Relaxed structures: GaAs0.5Sb0.5/In0.5Al0.5As0.9375Sb0.0625 on GaAs0.5Sb0.5(001)

Each layer is strained to the substrate's lattice, and an alloy is one quasirandom cell.

Bulk In0.5Al0.5As0.9375Sb0.0625, strained in its (001) plane (8 Al, 15 As, 8 In and 1 Sb atoms), relaxed in r2SCAN+rVV10:
32
Lattice="8.3156 0 0 0 8.3156 0 0 0 11.8319" pbc="T T T"
Al 4.126 4.179 0.687
In 4.124 8.282 0.682
In 0.041 0.049 0.777
In 0.038 4.118 0.771
As 6.113 4.145 2.129
As 6.216 0.017 2.247
As 2.213 4.259 2.243
As 2.107 8.222 2.362
In 2.125 2.117 3.771
In 6.183 2.119 3.776
Al 2.115 6.203 3.756
In 6.201 6.201 3.754
As 0.106 6.122 5.178
As 8.314 2.183 5.293
As 4.047 6.234 5.292
As 4.153 2.08 5.404
Al 0.033 4.188 6.695
Al 4.126 4.174 6.683
In 0.036 8.276 6.705
Al 4.124 8.299 6.684
As 6.221 4.248 7.993
As 2.096 4.142 8.106
As 6.113 8.23 8.102
As 2.209 0.018 8.216
Al 2.206 6.205 9.483
Al 6.095 6.203 9.472
Al 2.116 2.112 9.568
In 6.205 2.115 9.564
Sb 8.305 6.244 10.87
As 0.112 2.081 10.979
As 4.152 6.12 10.983
As 4.047 2.182 11.087

A superlattice of the two layers (10 Al, 37 As, 24 Ga, 14 In and 11 Sb atoms), relaxed in r2SCAN:
96
Lattice="8.3156 0 0 0 8.3156 0 0 0 35.3749" pbc="T T T"
Ga 0.005 0.01 0.808
Ga 8.255 4.155 0.777
Ga 4.226 4.194 0.854
Ga 4.15 8.289 0.891
As 2.049 0.011 2.246
As 6.266 4.167 2.231
As 6.262 8.306 2.213
Sb 2.056 4.158 2.314
Ga 6.249 2.069 3.614
Ga 6.315 6.245 3.591
Ga 2.07 1.963 3.749
Ga 1.977 6.365 3.712
As 4.198 2.031 5.061
As 8.277 2.044 5.067
Sb 4.183 6.268 5.128
As 8.267 6.278 5.09
Ga 8.305 4.154 6.396
Ga 8.217 0.014 6.505
Ga 4.16 4.024 6.501
Ga 4.271 0.118 6.612
Sb 2.053 0.042 8.036
As 6.278 0.051 8.022
Sb 2.04 4.114 8.028
Sb 6.268 4.128 8.03
Ga 6.242 6.361 9.434
Ga 6.342 1.973 9.552
Ga 2.08 6.237 9.551
Ga 1.958 2.076 9.67
Sb 4.189 2.048 11.069
As 8.267 2.031 11.083
Sb 4.202 6.28 11.071
Sb 8.276 6.273 11.072
Ga 8.196 4.045 12.481
Ga 8.308 0.103 12.625
Ga 4.295 4.158 12.586
Ga 4.16 0.014 12.705
As 2.059 0.052 14.04
Sb 2.054 4.136 13.951
As 6.282 4.121 14.025
As 6.253 0.043 14.051
Ga 6.329 6.237 15.352
Ga 1.977 6.321 15.396
Ga 2.094 2.03 15.519
Ga 6.228 2.086 15.491
As 0.007 2.061 16.841
Sb 4.163 6.17 16.837
As 8.303 6.258 16.8
As 4.154 2.144 16.918
Al 4.139 4.08 18.438
In 0.026 4.172 18.384
In 0.003 8.302 18.43
In 4.159 0.054 18.5
As 6.147 4.142 19.838
As 2.177 4.234 19.923
As 6.261 0.008 20.016
As 2.06 8.223 20.058
Al 2.112 6.193 21.444
In 2.079 2.109 21.483
In 6.23 2.129 21.506
In 6.199 6.181 21.488
As 0.116 6.11 22.894
As 4.033 6.226 22.999
As 4.148 2.078 23.082
As 0.003 2.181 23.06
Al 0.037 4.194 24.431
Al 4.122 4.162 24.385
In 0.039 8.258 24.436
Al 4.122 8.302 24.385
As 6.213 4.246 25.708
As 2.104 4.139 25.823
As 6.104 8.226 25.819
As 2.219 0.016 25.935
Al 2.212 6.199 27.197
Al 6.087 6.198 27.19
Al 2.121 2.115 27.284
In 6.203 2.114 27.287
Sb 8.308 6.237 28.578
As 0.119 2.086 28.694
As 4.147 6.104 28.702
As 4.042 2.192 28.814
In 4.11 8.273 30.21
In 0.064 0.046 30.313
In 0.041 4.12 30.328
Al 4.121 4.183 30.266
As 6.215 0.012 31.738
As 6.12 4.148 31.697
As 2.201 4.268 31.832
As 2.118 8.211 31.919
In 2.134 2.104 33.333
In 6.172 2.08 33.296
In 6.225 6.238 33.283
Al 2.101 6.218 33.355
As 8.295 2.081 34.818
As 0.075 6.236 34.786
As 4.092 6.248 34.831
As 4.171 2.076 34.958
